Relaxed structures from a DFT study of one NO molecule in hydrogenated amorphous silicon carbonitride (SiCN:H) with 21% H (modelled as Si46N32C26H28)

They can include metastable forms, forms that only their symmetry keeps from distorting, and reference structures, such as a clean host or a free molecule. Many lattices were held, and may come from another functional. Learned potentials proposed many of the starting structures, and made any amorphous part.

A cell of the film with one added NO (26 C, 28 H, 33 N, 1 O and 46 Si atoms, net moment 1 μB), relaxed in r2SCAN+rVV10:
134
Lattice="11.2786 -0.0256 -0.1867 -0.0251 11.1966 0.0234 -0.1869 0.023 10.8884" pbc="T T T"
N 6.579 1.086 0.231
Si 4.714 0.808 0.312
Si 3.674 5.958 0.282
C 0.519 0.44 0.431
Si 1.674 1.894 0.488
Si 0.557 4.612 0.531
Si 7.103 5.465 0.509
H 2.518 8.152 0.465
C 3.554 7.852 0.668
H 1.05 10.704 0.657
Si 9.135 2.979 0.933
N 7.708 3.924 1.023
H 5.118 4.232 1
N 7.673 9.968 1.035
C 2.239 5.11 1.131
C 5.273 5.327 1.124
Si 6.99 8.341 1.059
O 0.187 7.917 1.217
N 10.484 4.047 1.396
N 7.82 6.843 1.451
Si 10.567 0.4 1.665
H 4.562 0.835 1.78
H 7.104 3.57 1.761
H 10.199 10.164 1.826
Si 7.462 0.252 1.875
C 8.928 1.386 1.973
N 0.828 7.476 2.102
C 2.305 1.988 2.332
H 3.291 2.462 2.296
N 5.808 8.519 2.291
H 2.522 0.908 2.45
Si 4.092 8.28 2.4
Si 2.496 4.697 2.805
Si 10.493 4.567 3.035
Si 5.206 5.493 3.002
Si 8.127 6.428 3.14
N 9.843 6.117 3.441
H 9.439 8.99 3.355
N 3.417 9.626 3.382
C -0.053 1.039 3.463
N 6.944 5.13 3.517
N 4.141 6.913 3.456
Si 9.578 1.802 3.698
N 3.98 4.39 3.671
C 6.731 10.825 3.696
Si 1.187 2.348 3.826
C 0.999 4.274 3.752
Si 6.584 8.87 3.808
N 9.355 3.526 3.883
C 10.043 9.009 4.272
Si 4.783 10.461 4.301
H 7.143 2.735 4.516
C 7.625 7.53 4.527
Si 10.76 10.761 4.526
Si 7.818 4.036 4.621
Si 10.598 7.221 4.606
Si 2.562 9.665 5.013
H 5.603 3.039 5.117
Si 4.314 7.442 5.116
C 5.388 8.935 5.141
C 9.411 0.737 5.215
N 0.911 6.878 5.212
Si 1.18 5.184 5.348
Si 7.691 0.057 5.384
H 5.916 1.253 5.392
H 10.553 3.79 5.405
Si 4.176 4.66 5.434
C 3.675 0.025 5.478
N 1.442 2.208 5.593
Si 8.815 8.42 5.636
N 5.172 6.038 5.682
C 0.976 10.454 5.656
H 4.178 2.43 5.82
Si 2.056 0.693 6.026
C 4.976 3.171 6.006
Si 6.829 6.401 6.001
N 6.595 1.126 6.141
C 11.113 4.407 6.12
C 2.97 8.194 6.131
N 2.707 5.042 6.17
N 9.8 7.061 6.231
C 7.895 4.892 6.382
C 7.907 9.773 6.546
Si 6.226 9.049 6.734
Si 1.447 7.481 6.827
Si 9.726 5.362 6.86
H 3.576 8.623 6.941
Si 9.797 1.035 7.029
Si 0.773 3.025 7.019
Si 5.906 2.231 7.299
Si 3.984 11.086 7.311
N 6.668 7.487 7.364
Si 0.643 10.294 7.534
H 8.489 1.349 7.58
N 5.1 9.863 7.697
N 10.864 2.148 7.758
N 0.685 8.638 7.846
N 10.267 10.728 7.795
C 2.168 0.246 7.878
Si 2.623 5.021 7.961
N 1.383 6.201 8.001
C 4.62 1.362 8.209
C 2.121 3.303 8.239
Si 8.699 10.036 8.217
Si 7.823 4.366 8.321
H -0.13 8.276 8.342
N 7.004 2.809 8.528
N 9.566 4.484 8.466
H 5.41 10.059 8.636
Si 2.927 1.732 8.793
H 4.412 6.401 8.892
H 1.111 6.56 8.912
H 5.139 0.848 9.017
Si 7.259 7.485 8.998
N 8.762 8.45 8.959
H 3.557 8.57 9.071
Si 10.333 3.031 9.176
H 1.558 3.467 9.177
H 6.071 5.66 9.242
C 3.838 5.547 9.287
N 7.658 11.097 9.25
H 4.538 4.703 9.397
C 7.14 5.681 9.509
Si 7.547 1.601 9.727
H 9.259 8.438 9.855
N 9.071 2.354 10.192
C 6.204 8.417 10.196
H -0.146 0.346 10.338
Si 4.369 8.786 10.286
N 0.455 3.159 10.502
Si 6.583 10.355 10.46
N 3.058 1.646 10.557
H -0.163 5.731 10.567
N 4.775 10.465 10.583

A cell of the film with one added NO (26 C, 28 H, 33 N, 1 O and 46 Si atoms, net moment 1 μB), relaxed in r2SCAN+rVV10:
134
Lattice="11.2786 -0.0256 -0.1867 -0.0251 11.1966 0.0234 -0.1869 0.023 10.8884" pbc="T T T"
N 6.582 1.046 0.195
Si 1.895 2.653 0.217
H 0.145 6.122 0.208
Si 4.712 0.855 0.314
Si 3.656 5.727 0.264
N 11.209 8.801 0.316
Si 7.071 5.443 0.473
H 2.434 7.982 0.528
C 0.833 1.116 0.612
Si 0.454 4.713 0.579
C 3.47 7.664 0.701
H 1.532 0.307 0.897
Si 9.099 2.975 0.907
N 7.675 3.909 0.997
H 5.195 4.135 1.047
C 2.303 4.421 1.011
Si 6.965 8.328 1.023
N 7.684 9.938 0.999
C 5.263 5.242 1.114
N 10.448 4.017 1.388
N 7.797 6.827 1.4
H 10.509 10.38 1.425
Si 10.727 0.653 1.614
H 4.542 0.963 1.77
H 7.135 3.635 1.816
Si 7.506 0.216 1.852
C 8.958 1.389 1.949
N 5.775 8.518 2.244
H 2.567 1.283 2.355
Si 4.072 8.212 2.401
Si 2.64 3.927 2.78
Si 10.504 4.508 3.045
Si 5.195 5.471 2.985
C 2.728 2.073 3.081
Si 8.138 6.411 3.086
H 9.458 8.991 3.274
N 9.872 6.097 3.372
N 3.393 9.576 3.374
C -0.04 1.052 3.502
N 6.953 5.128 3.47
N 4.181 6.882 3.463
H 3.661 1.878 3.604
Si 9.572 1.788 3.701
C 1.006 4.165 3.736
N 4.085 4.345 3.68
C 6.741 10.803 3.661
Si 6.567 8.855 3.76
N 9.331 3.506 3.885
Si 1.182 2.277 4.061
C 10.048 9.001 4.202
Si 4.755 10.428 4.29
H 7.081 2.735 4.465
Si 10.602 7.205 4.548
C 7.624 7.521 4.468
Si 10.762 10.741 4.514
Si 7.78 4.022 4.58
Si 2.544 9.624 5.011
H 5.522 2.946 5.118
Si 4.319 7.412 5.108
C 5.391 8.914 5.115
C 9.408 0.711 5.203
N 0.911 6.842 5.152
Si 1.193 5.141 5.277
Si 7.692 0.03 5.352
H 5.906 1.214 5.358
H 10.55 3.759 5.428
Si 4.205 4.636 5.409
C 3.635 11.159 5.53
Si 8.812 8.417 5.571
N 5.177 6.019 5.693
C 0.963 10.414 5.668
N 1.345 2.122 5.764
H 4.096 2.434 5.899
C 4.944 3.13 6.029
Si 6.83 6.395 5.956
Si 2.048 0.627 6.099
N 6.594 1.095 6.1
C 11.111 4.415 6.111
N 2.714 5.009 6.113
C 2.964 8.15 6.111
N 9.786 7.056 6.163
C 7.864 4.88 6.318
C 7.914 9.753 6.511
Si 6.237 9.023 6.698
Si 9.685 5.374 6.796
Si 1.437 7.431 6.777
H 3.562 8.572 6.932
Si 9.779 1.013 7.027
Si 0.711 3.027 7.081
Si 5.904 2.177 7.272
N 6.686 7.469 7.325
Si 3.99 10.996 7.33
Si 0.622 10.238 7.547
H 8.45 1.272 7.551
N 5.093 9.764 7.695
N 10.76 2.188 7.774
N 0.642 8.571 7.79
N 10.261 10.714 7.8
C 2.179 0.165 7.931
Si 2.634 4.978 7.889
N 1.4 6.159 7.962
C 4.644 1.278 8.18
C 2.149 3.258 8.192
Si 8.678 10.022 8.2
Si 7.735 4.393 8.251
H -0.161 8.197 8.294
N 9.462 4.587 8.415
N 6.992 2.796 8.485
Si 2.969 1.702 8.75
H 5.372 9.816 8.661
H 4.357 6.369 8.928
H 1.15 6.53 8.875
H 5.143 0.781 9.01
Si 7.214 7.481 8.975
N 8.714 8.442 8.959
Si 10.21 3.167 9.097
H 1.611 3.558 9.101
H 3.453 8.605 9.129
H 5.993 5.688 9.235
N 7.63 11.082 9.227
H 4.551 4.639 9.317
C 3.822 5.463 9.253
C 7.065 5.678 9.476
Si 7.541 1.591 9.689
H 9.172 8.469 9.877
N 9.044 2.39 10.16
N 0.329 3.56 10.228
C 6.135 8.414 10.176
Si 4.283 8.748 10.345
H 0.352 0.888 10.463
N 3.179 1.846 10.498
Si 6.534 10.366 10.456
O 0.526 9.315 10.649
N 4.699 10.449 10.663

A cell of the film with one added NO (26 C, 28 H, 33 N, 1 O and 46 Si atoms, net moment 1 μB), relaxed in r2SCAN+rVV10:
134
Lattice="11.2786 -0.0256 -0.1867 -0.0251 11.1966 0.0234 -0.1869 0.023 10.8884" pbc="T T T"
O 0.252 8.818 0.069
N 6.574 1.044 0.199
Si 1.892 2.651 0.224
H 0.142 6.115 0.207
Si 4.705 0.852 0.318
Si 3.655 5.721 0.272
Si 7.07 5.44 0.48
C 0.831 1.119 0.625
Si 0.451 4.71 0.583
H 2.428 7.96 0.556
C 3.47 7.656 0.711
H 1.532 0.312 0.914
Si 9.097 2.971 0.913
N 7.675 3.907 1.004
C 2.3 4.419 1.017
Si 6.961 8.327 1.029
N 7.677 9.937 1.004
H 5.196 4.13 1.057
C 5.262 5.237 1.122
N 10.445 4.016 1.393
N 7.795 6.826 1.407
H 10.51 10.372 1.429
Si 10.721 0.633 1.618
H 4.535 0.958 1.774
H 7.133 3.631 1.821
Si 7.502 0.215 1.858
C 8.953 1.386 1.953
N 5.773 8.513 2.252
H 2.565 1.283 2.36
Si 4.07 8.208 2.41
Si 2.637 3.926 2.786
Si 10.501 4.507 3.05
Si 5.192 5.468 2.992
C 2.724 2.072 3.087
Si 8.134 6.41 3.094
H 9.451 8.992 3.283
N 9.869 6.097 3.38
N 3.389 9.572 3.38
C -0.046 1.049 3.506
N 6.95 5.127 3.477
N 4.178 6.879 3.473
H 3.654 1.877 3.614
Si 9.567 1.788 3.702
C 1.002 4.166 3.741
N 4.081 4.343 3.688
C 6.736 10.801 3.667
Si 6.564 8.854 3.768
N 9.328 3.506 3.891
Si 1.174 2.275 4.063
C 10.043 9.001 4.21
Si 4.751 10.426 4.294
H 7.078 2.735 4.474
C 7.62 7.52 4.477
Si 10.757 10.743 4.519
Si 7.778 4.022 4.587
Si 10.598 7.206 4.556
Si 2.539 9.623 5.017
H 5.52 2.95 5.125
Si 4.316 7.411 5.117
C 5.386 8.913 5.121
C 9.4 0.712 5.206
N 0.907 6.844 5.16
Si 1.189 5.141 5.284
Si 7.686 0.03 5.356
H 5.898 1.214 5.364
H 10.546 3.762 5.433
Si 4.2 4.636 5.416
C 3.631 11.159 5.532
Si 8.806 8.418 5.578
N 5.173 6.018 5.702
C 0.957 10.413 5.674
N 1.34 2.122 5.766
H 4.094 2.433 5.902
C 4.94 3.131 6.036
Si 6.826 6.394 5.964
Si 2.044 0.627 6.1
N 6.587 1.094 6.105
C 11.107 4.415 6.117
N 2.71 5.012 6.121
C 2.961 8.152 6.122
N 9.785 7.059 6.174
C 7.862 4.88 6.325
C 7.906 9.754 6.517
Si 6.231 9.024 6.705
Si 9.682 5.373 6.804
Si 1.436 7.429 6.785
H 3.56 8.574 6.941
Si 9.77 1.015 7.027
Si 0.706 3.026 7.085
Si 5.899 2.176 7.279
N 6.682 7.47 7.333
Si 3.985 10.998 7.332
H 8.443 1.274 7.554
Si 0.616 10.247 7.556
N 5.085 9.764 7.7
N 10.755 2.187 7.777
N 0.632 8.572 7.804
N 10.252 10.714 7.797
C 2.175 0.167 7.93
Si 2.63 4.976 7.897
N 1.396 6.16 7.971
H 11.061 8.177 8.047
C 4.639 1.278 8.185
C 2.143 3.256 8.196
Si 8.67 10.025 8.205
Si 7.732 4.392 8.258
N 9.459 4.585 8.421
N 6.986 2.796 8.491
H 5.36 9.815 8.668
Si 2.964 1.701 8.755
H 4.354 6.366 8.935
H 1.133 6.524 8.882
H 5.137 0.779 9.014
Si 7.21 7.481 8.983
N 8.712 8.443 8.962
Si 10.206 3.163 9.103
H 1.603 3.554 9.104
H 3.454 8.592 9.132
H 5.99 5.687 9.242
N 7.623 11.082 9.232
H 4.549 4.635 9.321
C 3.819 5.459 9.26
C 7.062 5.677 9.483
Si 7.535 1.591 9.695
H 9.182 8.462 9.871
N 9.039 2.388 10.165
N 0.326 3.555 10.233
C 6.129 8.412 10.183
N 0.805 9.496 10.325
Si 4.275 8.744 10.352
H 0.355 0.89 10.474
N 3.174 1.845 10.502
Si 6.527 10.365 10.461
N 4.691 10.446 10.667

A cell of the film with one added NO (26 C, 28 H, 33 N, 1 O and 46 Si atoms, net moment 1 μB), relaxed in r2SCAN+rVV10:
134
Lattice="10.6766 -0.1583 -0.1676 -0.1569 11.6929 0.0446 -0.16 0.0459 11.3852" pbc="T T T"
H 2.21 1.453 0.238
Si 6.581 5.18 0.187
H 1.862 7.65 0.202
Si 3.746 9.568 0.187
C 6.702 11.183 0.187
C 3.679 11.362 0.317
H 7.458 0.373 0.444
H 1.216 4.723 0.423
Si 4.719 3 0.506
N 5.641 6.676 0.457
H 1.42 11.116 0.788
H 10.527 7.004 1.252
C 9.481 7.335 1.264
H 7.008 3.114 1.371
C 6.185 3.843 1.37
Si 9.358 9.15 1.436
N 4.902 9.092 1.538
H 9.847 0.634 1.686
N 3.889 2.134 1.762
Si 6.162 10.332 1.81
Si 3.966 0.409 2.02
H 8.941 6.69 1.957
Si 4.997 7.397 1.951
H 2.616 8.043 1.97
Si 1.037 11.181 2.194
H 2.626 6.333 2.302
H 0.5 1.863 2.394
H 5.951 4.097 2.407
C 7.76 9.537 2.382
N 0.096 9.746 2.448
C 0.049 0.871 2.505
C 3.151 7.269 2.53
H 6.271 0.866 2.619
H 3.934 2.656 2.642
H 6.935 6.083 2.68
C 5.649 0.02 2.972
H 3.853 4.823 2.991
H 8.075 10.351 3.071
N 2.528 11.508 3.132
C 6.286 6.75 3.262
Si 7.395 8.273 3.706
H 1.417 4.347 3.797
Si 10.409 8.974 3.84
O 9.139 4.633 3.955
N 3.934 4.846 4.005
Si 10.267 0.41 4.083
H 8.519 1.914 4.079
N 8.127 4.068 4.095
N 9.066 7.889 4.249
H 0.963 8.384 4.213
N 8.684 0.955 4.393
Si 2.94 7.686 4.368
H 1.41 2.012 4.669
Si 5.24 5.85 4.658
N 10.01 10.405 4.667
H 6.239 1.993 4.788
Si 2.345 4.942 4.796
Si 2.968 11.19 4.809
N 6.47 9.139 4.894
Si 5.868 0.566 4.966
C 3.292 9.394 5.084
N 0.657 1.617 5.231
N 1.811 6.59 5.189
N 4.394 7.208 5.154
H 7.538 6.56 5.595
Si 4.926 8.73 5.585
N 4.264 0.504 5.702
Si 8.785 7.29 5.858
N 1.756 11.151 5.998
Si 8.638 0.845 6.118
H 9.55 2.937 6.153
H 2.112 2.989 6.191
Si 9.992 9.861 6.339
C 7.077 -0.081 6.438
C 2.495 3.994 6.353
C 5.563 5.245 6.413
Si 7.011 9.713 6.46
H 6.517 4.721 6.577
N 9.961 6.283 6.633
Si 0.877 7.085 6.575
N 0.654 8.816 6.588
Si 2.172 9.622 6.57
Si 1.049 0.708 6.659
N 8.821 2.482 6.709
C 10.068 -0.116 6.947
C 8.559 8.847 6.929
Si 4.292 3.989 7.043
H 7.705 6.017 7.299
C 5.556 8.845 7.337
Si 4.132 1.009 7.488
N 4.968 2.503 7.662
Si 5.583 6.872 7.71
Si 2.062 4.741 8.052
C 2.198 1.016 8.171
C 1.46 6.483 8.246
C 7.347 6.527 8.189
Si 6.962 0.331 8.292
C 2.792 9.542 8.318
Si 8.932 2.729 8.425
Si 10.246 6.003 8.397
N 3.653 4.576 8.474
Si 8.25 8.057 8.609
Si 4.607 9.814 8.608
Si 9.853 -0.075 8.743
N 9.136 4.456 8.759
C 5.026 11.618 8.771
N 7.374 1.978 8.858
N 10.141 1.609 9.095
Si 1.948 11.033 9.095
N 8.088 11.078 9.133
C 4.43 6.931 9.249
Si 2.619 7.77 9.195
Si 5.856 2.712 9.255
N 1.268 3.857 9.284
Si 1.156 2.144 9.397
Si 7.66 5.167 9.359
C 9.813 7.493 9.518
N 0.325 10.69 9.501
C 6.068 4.419 9.846
Si 4.394 5.162 9.817
C 7.303 8.406 10.233
N 4.709 9.34 10.295
Si 0.07 9.202 10.415
Si 5.554 7.854 10.455
Si 5.124 0.232 10.638
N 5.101 1.973 10.636
Si 7.768 10.173 10.586
C 1.922 8.533 10.907
N 1.644 2.209 11.034
Si 1.906 3.9 10.954
N 7.969 5.654 10.989
Si 8.628 7.213 10.971
N 3.575 4.348 11.175
N 9.401 9.812 11.232

A cell of the film with one added NO (26 C, 28 H, 33 N, 1 O and 46 Si atoms, net moment 1 μB), relaxed in r2SCAN+rVV10:
134
Lattice="10.6766 -0.1583 -0.1676 -0.1569 11.6929 0.0446 -0.16 0.0459 11.3852" pbc="T T T"
Si 6.568 5.171 0.19
H 1.855 7.643 0.203
Si 3.74 9.56 0.189
C 6.696 11.178 0.189
H 2.178 1.476 0.266
C 3.671 11.354 0.317
H 7.452 0.369 0.445
H 1.209 4.754 0.4
Si 4.702 2.996 0.505
N 5.632 6.67 0.458
H 1.413 11.111 0.79
H 10.517 6.995 1.26
C 9.473 7.332 1.267
H 6.991 3.102 1.353
C 6.168 3.832 1.368
Si 9.35 9.147 1.436
N 4.898 9.086 1.54
H 9.854 0.655 1.682
N 3.872 2.128 1.762
Si 6.156 10.327 1.811
Si 3.958 0.403 2.02
N 9.536 3.803 2.016
H 8.926 6.699 1.963
Si 4.992 7.389 1.953
H 2.612 8.043 1.972
Si 1.032 11.174 2.197
H 2.615 6.333 2.304
H 0.53 1.851 2.397
H 5.951 4.079 2.41
C 7.753 9.53 2.385
C 0.052 0.871 2.509
C 3.144 7.267 2.533
N 0.086 9.743 2.452
H 6.265 0.863 2.617
H 3.917 2.651 2.642
H 6.932 6.064 2.694
C 5.643 0.018 2.972
H 3.842 4.824 2.989
O 9.18 4.164 3.07
H 8.069 10.342 3.075
N 2.523 11.5 3.134
C 6.28 6.737 3.266
Si 7.388 8.264 3.708
H 1.405 4.347 3.798
Si 10.398 8.974 3.844
N 3.921 4.845 4.003
Si 10.265 0.413 4.087
H 8.556 1.951 4.097
N 9.061 7.878 4.25
H 0.958 8.393 4.22
N 8.687 0.984 4.396
Si 2.931 7.685 4.371
H 1.43 1.982 4.67
Si 5.226 5.848 4.66
N 9.992 10.407 4.668
H 6.232 1.995 4.785
Si 2.334 4.941 4.797
Si 2.962 11.186 4.812
N 6.463 9.132 4.895
Si 5.862 0.566 4.967
C 3.285 9.391 5.088
N 0.663 1.613 5.23
N 1.8 6.589 5.189
N 4.383 7.204 5.159
H 7.533 6.549 5.596
Si 4.919 8.726 5.588
N 4.258 0.502 5.703
Si 8.778 7.281 5.86
N 1.75 11.148 6.002
Si 8.634 0.855 6.123
H 9.441 3.014 6.133
H 2.096 2.99 6.188
Si 9.982 9.86 6.342
C 2.489 3.991 6.351
C 5.559 5.237 6.41
Si 7.006 9.71 6.46
C 6.918 11.611 6.479
H 6.514 4.714 6.571
N 9.955 6.277 6.636
Si 0.868 7.083 6.577
N 0.644 8.815 6.591
Si 2.165 9.619 6.574
Si 1.044 0.706 6.664
N 8.801 2.482 6.725
C 10.061 -0.115 6.949
C 8.553 8.842 6.93
Si 4.287 3.982 7.042
H 7.7 6.007 7.305
C 5.551 8.84 7.339
Si 4.126 1.004 7.492
N 4.965 2.498 7.664
Si 5.578 6.867 7.711
Si 2.056 4.738 8.047
C 2.192 1.011 8.177
C 1.454 6.48 8.247
C 7.341 6.52 8.193
Si 6.957 0.326 8.294
C 2.786 9.538 8.321
Si 8.925 2.725 8.434
Si 10.24 5.996 8.401
N 3.647 4.572 8.471
Si 8.244 8.052 8.61
Si 4.601 9.808 8.61
Si 9.847 -0.08 8.746
N 9.131 4.452 8.767
C 5.021 11.612 8.772
N 7.367 1.968 8.874
N 10.133 1.602 9.103
Si 1.943 11.029 9.103
N 8.081 11.069 9.131
C 4.425 6.926 9.249
Si 2.613 7.765 9.197
Si 5.849 2.706 9.259
N 1.26 3.853 9.277
Si 1.146 2.141 9.403
Si 7.654 5.161 9.365
C 9.806 7.486 9.521
N 0.319 10.683 9.502
C 6.06 4.413 9.848
Si 4.386 5.157 9.816
C 7.297 8.399 10.235
N 4.703 9.334 10.296
Si 0.063 9.197 10.417
Si 5.547 7.847 10.456
Si 5.117 0.227 10.639
N 5.086 1.968 10.637
Si 7.761 10.167 10.586
Si 1.892 3.911 10.948
C 1.915 8.527 10.909
N 1.626 2.222 11.042
N 7.961 5.647 10.998
Si 8.62 7.207 10.975
N 3.564 4.346 11.172
N 9.394 9.808 11.233

A cell of the film with one added NO (26 C, 28 H, 33 N, 1 O and 46 Si atoms, net moment 1 μB), relaxed in r2SCAN+rVV10:
134
Lattice="10.6766 -0.1583 -0.1676 -0.1569 11.6929 0.0446 -0.16 0.0459 11.3852" pbc="T T T"
H 2.2 1.447 0.237
Si 6.577 5.171 0.183
H 1.854 7.643 0.197
Si 3.741 9.56 0.182
C 6.698 11.174 0.182
C 3.674 11.354 0.313
H 7.453 0.365 0.438
H 1.211 4.717 0.418
Si 4.712 2.993 0.501
N 5.636 6.667 0.451
H 1.415 11.107 0.782
H 7 3.094 1.346
H 10.506 6.983 1.262
C 9.466 7.333 1.259
C 6.183 3.83 1.363
Si 9.352 9.147 1.428
N 4.898 9.083 1.533
H 9.841 0.625 1.678
N 3.882 2.127 1.758
Si 6.157 10.324 1.805
H 8.906 6.701 1.946
Si 4.993 7.387 1.946
Si 3.961 0.402 2.015
H 2.611 8.035 1.964
Si 1.032 11.173 2.189
H 2.619 6.325 2.298
H 0.492 1.855 2.386
H 5.963 4.075 2.405
C 7.754 9.529 2.378
N 0.091 9.738 2.443
C 0.043 0.862 2.498
C 3.145 7.261 2.525
H 6.266 0.858 2.612
H 3.926 2.65 2.639
O 9.727 4.256 2.669
H 6.931 6.064 2.69
C 5.644 0.014 2.966
H 3.847 4.817 2.986
H 8.068 10.341 3.069
N 2.523 11.501 3.126
C 6.278 6.738 3.259
N 8.794 4.206 3.365
Si 7.389 8.261 3.7
H 1.419 4.333 3.798
Si 10.4 8.968 3.834
N 3.928 4.84 4
Si 10.261 0.407 4.077
H 8.562 1.949 4.09
N 9.063 7.872 4.24
H 0.96 8.387 4.211
N 8.684 0.978 4.389
Si 2.932 7.681 4.362
H 1.422 1.985 4.656
Si 5.23 5.847 4.655
N 9.992 10.4 4.659
H 6.232 1.992 4.779
Si 2.343 4.936 4.795
Si 2.962 11.185 4.804
N 6.464 9.128 4.888
Si 5.863 0.563 4.959
C 3.287 9.389 5.078
N 0.66 1.61 5.219
N 1.802 6.584 5.181
N 4.382 7.2 5.154
H 7.534 6.547 5.587
Si 4.92 8.724 5.58
N 4.259 0.499 5.696
Si 8.778 7.279 5.851
N 1.749 11.145 5.992
Si 8.634 0.851 6.114
H 9.444 3.008 6.125
H 2.103 2.985 6.183
C 2.492 3.987 6.349
Si 9.983 9.857 6.333
C 5.56 5.236 6.406
Si 7.007 9.707 6.452
C 6.918 11.608 6.472
H 6.515 4.713 6.567
N 9.956 6.271 6.625
Si 0.87 7.079 6.569
N 0.646 8.811 6.582
Si 2.166 9.615 6.564
Si 1.043 0.704 6.652
N 8.803 2.477 6.717
C 10.062 -0.118 6.94
C 8.554 8.839 6.922
Si 4.289 3.981 7.039
H 7.7 6.007 7.294
C 5.552 8.838 7.332
Si 4.128 1.002 7.483
N 4.966 2.495 7.658
Si 5.578 6.865 7.704
Si 2.058 4.734 8.047
C 2.193 1.009 8.165
C 1.454 6.476 8.24
C 7.342 6.519 8.184
Si 6.958 0.324 8.286
C 2.787 9.534 8.311
Si 8.928 2.722 8.425
Si 10.24 5.994 8.392
N 3.649 4.568 8.47
Si 8.245 8.05 8.602
Si 4.602 9.806 8.603
Si 9.848 -0.082 8.737
N 9.132 4.449 8.757
C 5.021 11.61 8.765
N 7.37 1.966 8.867
N 10.135 1.6 9.095
Si 1.942 11.026 9.088
N 8.083 11.067 9.123
C 4.426 6.923 9.244
Si 2.614 7.763 9.19
Si 5.852 2.703 9.253
N 1.263 3.85 9.28
Si 1.15 2.136 9.393
Si 7.655 5.16 9.355
C 9.808 7.486 9.511
N 0.32 10.681 9.492
C 6.063 4.411 9.842
Si 4.39 5.155 9.813
C 7.298 8.398 10.225
N 4.703 9.332 10.289
Si 5.549 7.846 10.449
Si 0.064 9.195 10.409
Si 5.119 0.224 10.633
N 5.093 1.966 10.632
Si 7.763 10.166 10.578
Si 1.9 3.893 10.95
C 1.916 8.526 10.902
N 1.639 2.203 11.029
N 7.965 5.646 10.985
Si 8.621 7.207 10.964
N 3.57 4.342 11.171
N 9.396 9.808 11.225

A cell of the film with one added NO (26 C, 28 H, 33 N, 1 O and 46 Si atoms, net moment 1 μB), relaxed in r2SCAN+rVV10:
134
Lattice="10.6766 -0.1583 -0.1676 -0.1569 11.6929 0.0446 -0.16 0.0459 11.3852" pbc="T T T"
N 9.039 2.57 0.16
Si 6.565 5.179 0.194
H 1.853 7.648 0.214
Si 3.737 9.565 0.197
C 6.694 11.18 0.199
H 2.168 1.492 0.284
C 3.669 11.36 0.321
H 1.235 4.785 0.397
H 7.452 0.37 0.453
Si 4.704 2.998 0.511
N 5.625 6.676 0.465
O 9.773 3.239 0.771
H 1.417 11.098 0.804
H 10.517 7 1.255
C 9.47 7.33 1.272
H 6.965 3.11 1.42
C 6.155 3.85 1.385
Si 9.349 9.144 1.448
N 4.894 9.091 1.549
H 9.846 0.61 1.711
N 3.873 2.131 1.767
Si 6.155 10.33 1.819
Si 3.958 0.406 2.027
H 8.933 6.68 1.961
Si 4.986 7.394 1.961
H 2.607 8.052 1.984
Si 1.035 11.163 2.211
H 2.607 6.342 2.312
H 0.497 1.841 2.41
H 5.904 4.125 2.412
C 7.751 9.531 2.394
C 0.051 0.848 2.525
C 3.138 7.274 2.543
N 0.088 9.732 2.465
H 6.268 0.865 2.623
H 3.914 2.655 2.646
H 6.927 6.07 2.699
C 5.644 0.022 2.978
H 3.829 4.833 2.995
H 8.067 10.343 3.085
N 2.527 11.498 3.143
C 6.274 6.741 3.273
Si 7.384 8.265 3.716
H 1.385 4.357 3.81
Si 10.394 8.972 3.857
N 3.91 4.85 4.009
Si 10.267 0.407 4.1
H 8.585 1.96 4.101
H 0.954 8.397 4.243
N 9.056 7.878 4.258
N 8.691 0.99 4.404
Si 2.926 7.689 4.381
H 1.425 1.987 4.678
Si 5.218 5.851 4.666
N 9.988 10.405 4.683
H 6.23 2 4.793
Si 2.324 4.947 4.805
Si 2.961 11.188 4.822
N 6.459 9.134 4.902
Si 5.861 0.57 4.973
C 3.281 9.394 5.1
N 0.662 1.614 5.242
N 1.797 6.595 5.201
N 4.379 7.207 5.168
H 7.528 6.556 5.604
Si 4.916 8.73 5.596
N 4.258 0.505 5.711
Si 8.773 7.287 5.87
N 1.75 11.152 6.014
Si 8.635 0.861 6.13
H 9.471 3.007 6.147
H 2.089 2.995 6.196
C 7.076 -0.078 6.437
C 2.483 3.995 6.358
C 5.554 5.239 6.415
Si 9.98 9.864 6.357
Si 7.003 9.715 6.465
H 6.509 4.717 6.576
N 9.951 6.283 6.644
Si 0.865 7.09 6.588
N 0.642 8.821 6.607
Si 2.163 9.623 6.587
Si 1.044 0.71 6.675
N 8.813 2.488 6.731
C 8.549 8.848 6.939
C 10.06 -0.109 6.962
Si 4.281 3.986 7.047
H 7.696 6.014 7.307
C 5.548 8.846 7.346
Si 4.124 1.007 7.499
N 4.956 2.502 7.671
Si 5.574 6.872 7.716
Si 2.053 4.745 8.053
C 2.19 1.016 8.189
C 7.337 6.526 8.196
Si 6.955 0.33 8.296
C 1.449 6.485 8.257
C 2.784 9.543 8.332
Si 8.919 2.734 8.44
Si 10.235 6.003 8.409
N 3.644 4.582 8.475
Si 8.239 8.057 8.617
Si 4.599 9.812 8.618
Si 9.844 -0.076 8.759
N 9.129 4.46 8.773
C 5.02 11.616 8.778
N 7.361 1.972 8.858
N 10.129 1.61 9.121
Si 1.942 11.034 9.119
N 8.078 11.076 9.142
Si 2.611 7.77 9.206
Si 5.849 2.708 9.263
N 1.261 3.858 9.284
C 4.424 6.931 9.255
Si 1.149 2.147 9.412
Si 7.649 5.168 9.368
C 9.802 7.494 9.527
N 0.317 10.69 9.516
Si 4.389 5.162 9.818
C 6.06 4.415 9.851
C 7.293 8.408 10.241
N 4.7 9.338 10.304
Si 0.06 9.201 10.427
Si 5.545 7.853 10.463
Si 5.119 0.229 10.647
N 5.094 1.971 10.646
Si 7.758 10.173 10.597
C 1.913 8.531 10.918
Si 1.901 3.923 10.951
N 7.946 5.665 10.994
Si 8.615 7.216 10.979
N 1.619 2.235 11.055
N 3.571 4.348 11.174
N 9.392 9.81 11.245
